Relaxed structures: P63/mmc C(0001) on Fm-3m MgO(100)

14 cells of C(0001) on 8 of MgO(100), with [1-100] along [001]; the film is strained by −1.6% and −2.6% in the plane and −0.1% along its normal. The learned potential PET-MAD placed the film on the substrate, for up to three pairs of terminations. DFT then relaxed up to 6 Å on each side of the interface, with the rest of the substrate held and the rest of the film rigid, and the same atoms of each slab alone.

The interface (C112Mg72O72), relaxed in r2SCAN+rVV10:
256
Lattice="2.9591 2.9591 0 -11.8363 11.8363 0 0 0 44.8" pbc="T T F"
O 1.477 1.479 7.18
Mg -0.003 2.959 7.196
Mg 2.956 2.959 7.196
O -1.482 4.438 7.18
O 1.477 4.438 7.18
Mg -2.962 5.918 7.196
Mg -0.003 5.918 7.196
O -4.441 7.397 7.18
O -1.482 7.397 7.18
Mg -5.921 8.877 7.196
Mg -2.962 8.877 7.196
O -7.4 10.357 7.18
O -4.441 10.356 7.18
Mg -8.88 11.836 7.196
Mg -5.921 11.836 7.196
O -7.4 13.316 7.18
Mg 1.477 1.479 9.284
O -0.003 2.958 9.303
O 2.956 2.958 9.303
Mg -1.482 4.439 9.284
Mg 1.477 4.439 9.284
O -2.962 5.918 9.303
O -0.003 5.918 9.303
Mg -4.441 7.397 9.284
Mg -1.482 7.397 9.284
O -5.921 8.877 9.303
O -2.962 8.877 9.303
Mg -7.4 10.357 9.284
Mg -4.441 10.357 9.284
O -8.88 11.836 9.303
O -5.921 11.836 9.303
Mg -7.4 13.316 9.284
O 1.478 1.479 11.396
Mg -0.002 2.959 11.379
Mg 2.957 2.959 11.379
O -1.481 4.438 11.396
O 1.478 4.438 11.396
Mg -2.961 5.918 11.379
Mg -0.002 5.918 11.379
O -4.44 7.397 11.396
O -1.481 7.397 11.396
Mg -5.92 8.877 11.379
Mg -2.961 8.877 11.379
O -7.4 10.356 11.396
O -4.44 10.356 11.396
Mg -8.879 11.836 11.379
Mg -5.92 11.836 11.379
O -7.4 13.315 11.396
O 0 0 13.479
Mg -1.479 1.479 13.479
Mg 1.48 1.48 13.479
O -2.959 2.959 13.479
O 0 2.959 13.479
Mg -4.439 4.439 13.479
Mg -1.48 4.439 13.479
O -5.918 5.918 13.479
O -2.959 5.918 13.479
Mg -7.398 7.398 13.479
Mg -4.439 7.398 13.479
O -8.877 8.877 13.479
O -5.918 8.877 13.479
Mg -10.357 10.357 13.479
Mg -7.398 10.357 13.479
O -8.877 11.836 13.479
Mg 0 0 15.571
O -1.479 1.479 15.571
O 1.48 1.48 15.571
Mg -2.959 2.959 15.571
Mg 0 2.959 15.571
O -4.439 4.439 15.571
O -1.48 4.439 15.571
Mg -5.918 5.918 15.571
Mg -2.959 5.918 15.571
O -7.398 7.398 15.571
O -4.439 7.398 15.571
Mg -8.877 8.877 15.571
Mg -5.918 8.877 15.571
O -10.357 10.357 15.571
O -7.398 10.357 15.571
Mg -8.877 11.836 15.571
O 0 0 17.664
Mg -1.479 1.479 17.664
Mg 1.48 1.48 17.664
O -2.959 2.959 17.664
O 0 2.959 17.664
Mg -4.439 4.439 17.664
Mg -1.48 4.439 17.664
O -5.918 5.918 17.664
O -2.959 5.918 17.664
Mg -7.398 7.398 17.664
Mg -4.439 7.398 17.664
O -8.877 8.877 17.664
O -5.918 8.877 17.664
Mg -10.357 10.357 17.664
Mg -7.398 10.357 17.664
O -8.877 11.836 17.664
O -1.478 1.477 19.756
Mg -2.96 2.959 19.755
Mg 0.002 2.957 19.756
O -4.442 4.441 19.758
O -1.48 4.439 19.755
Mg -5.921 5.921 19.761
Mg -2.962 5.92 19.757
O -7.4 7.399 19.767
O -4.442 7.401 19.763
Mg -8.877 8.877 19.766
Mg -5.92 8.879 19.765
O -10.354 10.354 19.765
O -7.397 10.356 19.768
Mg -11.834 11.833 19.759
Mg -8.875 11.834 19.763
O -10.354 13.312 19.761
O -2.96 2.959 21.839
O 0.002 2.957 21.842
Mg -1.481 4.439 21.848
O -2.963 5.921 21.846
Mg -1.478 1.477 21.85
Mg -4.441 4.441 21.854
O -5.923 5.922 21.859
Mg -7.399 7.399 21.874
Mg -4.441 7.4 21.866
O -8.877 8.876 21.872
O -5.92 8.879 21.87
Mg -10.355 10.354 21.87
Mg -7.397 10.356 21.876
O -11.833 11.832 21.853
O -8.874 11.833 21.865
Mg -10.354 13.313 21.86
Mg -0.002 0.002 23.936
Mg -2.961 2.96 23.91
Mg 0 2.958 23.914
Mg -5.915 5.914 23.942
Mg -2.957 5.916 23.926
O -1.481 1.48 23.957
O 1.477 1.481 23.971
O -1.48 4.438 23.951
O -7.396 7.396 24.005
O -4.436 7.395 23.989
O -1.478 7.396 23.959
Mg -8.878 8.877 23.963
Mg -5.917 8.876 23.959
O -10.359 10.359 23.998
O -7.398 10.357 24.009
Mg -8.88 11.839 23.951
C -1.313 2.254 27.024
C -1.668 3.594 27.002
C -3.01 3.953 26.99
C 0.657 4.233 27.025
C -0.685 4.581 27.001
C -3.367 5.296 27.032
C -1.033 5.926 26.99
C -2.378 6.277 27.032
C 0.377 0.56 27.125
C 0.029 1.904 27.056
C 2.352 2.536 27.125
C 1.01 2.89 27.055
C -4.707 5.645 27.147
C -2.729 7.617 27.146
C -10.119 12.05 27.247
C -9.134 13.033 27.247
C -5.052 6.982 27.296
C -4.065 7.964 27.296
C -6.39 7.328 27.426
C -4.413 9.302 27.424
C -9.771 10.713 27.384
C -7.796 12.688 27.383
C -6.738 8.67 27.505
C -8.081 9.021 27.526
C -5.754 9.652 27.505
C -8.431 10.365 27.485
C -6.105 10.995 27.526
C -7.447 11.349 27.486
C -1.292 2.263 30.341
C -0.308 3.245 30.341
C -2.985 3.956 30.341
C -0.66 4.587 30.311
C -2.001 4.94 30.342
C 0.324 5.571 30.312
C 1.032 2.895 30.419
C 2.014 3.881 30.42
C -2.354 6.28 30.425
C -1.368 7.263 30.425
C 0.394 0.572 30.527
C 1.378 1.555 30.526
C -4.677 5.643 30.54
C -3.692 6.628 30.539
C -9.118 13.043 30.638
C -8.134 14.028 30.638
C -6.368 7.332 30.745
C -4.041 7.966 30.655
C -5.381 8.313 30.745
C -3.057 8.951 30.654
C -9.754 10.716 30.73
C -8.77 11.702 30.731
C -8.059 9.025 30.814
C -5.733 9.655 30.799
C -7.075 10.009 30.814
C -4.751 10.641 30.799
C -7.428 11.351 30.791
C -6.443 12.334 30.791
C 0.327 0.502 33.988
C -0.023 1.843 33.988
C -1.364 2.193 33.988
C 2.302 2.477 33.988
C 0.961 2.827 33.988
C -1.714 3.533 33.988
C -3.055 3.884 33.988
C 0.611 4.168 33.988
C -0.73 4.518 33.988
C -3.405 5.224 33.988
C -4.746 5.575 33.988
C -1.08 5.858 33.988
C -2.421 6.209 33.988
C -5.096 6.915 33.988
C -6.436 7.266 33.988
C -2.771 7.549 33.988
C -4.111 7.9 33.988
C -6.787 8.606 33.988
C -8.127 8.957 33.988
C -4.462 9.24 33.988
C -5.802 9.591 33.988
C -8.478 10.297 33.988
C -9.818 10.648 33.988
C -6.153 10.931 33.988
C -7.493 11.282 33.988
C -10.169 11.988 33.988
C -7.844 12.622 33.988
C -9.184 12.973 33.988
C 0.302 0.476 37.515
C 1.287 1.461 37.514
C -1.389 2.167 37.515
C 0.936 2.801 37.515
C -0.404 3.152 37.514
C 1.921 3.786 37.514
C -3.079 3.858 37.515
C -0.754 4.492 37.515
C -2.095 4.843 37.514
C -4.77 5.549 37.515
C 0.23 5.477 37.514
C -2.445 6.183 37.515
C -3.786 6.534 37.514
C -6.461 7.24 37.515
C -1.461 7.168 37.514
C -4.136 7.874 37.515
C -5.477 8.225 37.514
C -8.152 8.931 37.515
C -3.152 8.859 37.514
C -5.827 9.565 37.515
C -7.168 9.916 37.514
C -4.843 10.55 37.514
C -9.843 10.622 37.515
C -7.518 11.256 37.515
C -8.858 11.607 37.514
C -6.534 12.241 37.514
C -9.209 12.947 37.515
C -8.224 13.932 37.514
